Relaxed surfaces of BeHg3Se4 (P-43m)

Miller indices refer to the conventional cell with roughly a = 5.9 Å. A slab's termination, or an adsorbate's site, needn't be the most stable one. Unless it was free, the lattice is the bulk crystal's, which may come from another functional.

A (100) slab (3 Be, 9 Hg and 12 Se atoms), relaxed in r2SCAN+rVV10:
24
Lattice="5.8807 0 0 0 5.8807 0 0 0 31.782" pbc="T T F"
Hg 2.94 0 8.318
Se 4.865 1.485 8.608
Se 1.016 4.395 8.608
Hg 2.94 2.94 9.914
Be 0 0 10.024
Se 1.385 1.253 11.324
Se 4.496 4.628 11.324
Hg 0 2.94 12.785
Hg 2.94 0 13.125
Se 4.641 1.362 14.586
Se 1.24 4.518 14.586
Be 0 0 15.891
Hg 2.94 2.94 15.891
Se 1.362 1.24 17.196
Se 4.518 4.641 17.196
Hg 0 2.94 18.657
Hg 2.94 0 18.997
Se 4.628 1.385 20.458
Se 1.253 4.496 20.458
Be 0 0 21.758
Hg 2.94 2.94 21.868
Se 1.485 1.016 23.174
Se 4.395 4.865 23.174
Hg 0 2.94 23.464

A (100) slab (3 Be, 9 Hg and 12 Se atoms), relaxed in r2SCAN+rVV10 with the first 12 atoms held:
24
Lattice="5.8807 0 0 0 5.8807 0 0 0 30.4787" pbc="T T F"
Se 4.577 1.303 11.647
Se 1.303 4.577 11.647
Be 0 0 12.951
Hg 2.94 2.94 12.951
Se 1.303 1.303 14.254
Se 4.577 4.577 14.254
Hg 2.94 0 15.891
Hg 0 2.94 15.891
Se 4.577 1.303 17.528
Se 1.303 4.577 17.528
Be 0 0 18.831
Hg 2.94 2.94 18.831
Hg 2.94 2.94 5.333
Se 1.442 1.442 8.291
Se 4.438 4.438 8.291
Be 0 0 8.367
Hg 2.94 0 10.001
Hg 0 2.94 10.001
Se 1.326 1.326 20.127
Se 4.554 4.554 20.127
Hg 2.94 0 21.821
Hg 0 2.94 21.821
Se 5.038 0.843 23.41
Se 0.843 5.038 23.41

A (110) slab (3 Be, 9 Hg and 12 Se atoms), relaxed in r2SCAN+rVV10 with the first 8 atoms held:
24
Lattice="5.8807 0 0 0 8.3165 0 0 0 24.7716" pbc="T T F"
Se 1.303 4.158 11.228
Hg 2.94 2.079 11.464
Hg 2.94 6.237 11.464
Se 1.303 0 11.7
Be 0 0 13.543
Se 4.577 1.843 13.543
Hg 0 4.158 13.543
Se 4.577 6.473 13.543
Se 1.481 0 6.952
Se 1.011 4.158 7.38
Hg 2.596 2.167 7.835
Hg 2.596 6.15 7.835
Hg 0.212 0 9.24
Be 0 4.158 9.343
Se 4.634 2.276 9.416
Se 4.634 6.041 9.416
Se 1.346 0 15.357
Hg 3.031 2.03 15.749
Hg 3.031 6.287 15.749
Se 1.378 4.158 15.808
Be 5.563 4.158 17.143
Hg 5.42 0 17.307
Se 4.532 2.377 17.906
Se 4.532 5.94 17.906

A (210) slab (4 Be, 12 Hg and 16 Se atoms), relaxed in r2SCAN+rVV10 with the first 14 atoms held:
32
Lattice="5.8807 0 0 0 13.1496 0 0 0 25.9746" pbc="T T F"
Hg 2.94 3.945 11.015
Be 0 10.52 11.015
Se 4.577 12.268 11.598
Se 1.303 5.843 11.896
Hg 0 1.315 12.33
Hg 2.94 7.89 12.33
Se 1.303 9.937 12.763
Se 4.577 3.511 13.062
Be 0 5.26 13.645
Hg 2.94 11.835 13.645
Se 4.577 7.008 14.228
Se 1.303 0.583 14.526
Hg 2.94 2.63 14.96
Hg 0 9.205 14.96
Se 4.281 1.201 7.745
Hg 5.752 12.446 8.234
Se 4.396 4.525 8.828
Be 5.381 2.632 8.997
Se 1.383 10.775 9.208
Hg 2.834 12.951 9.669
Se 1.276 2.033 10.12
Hg 5.346 6.572 10.1
Se 4.414 8.941 10.316
Se 1.056 4.495 15.472
Hg 2.487 6.588 15.731
Se 4.566 11.441 15.709
Be 5.822 0.126 16.304
Se 4.795 2.042 16.883
Hg 2.489 10.63 17.041
Se 1.303 8.401 17.169
Hg 2.891 0.819 17.809
Se 0.946 12.521 18.186
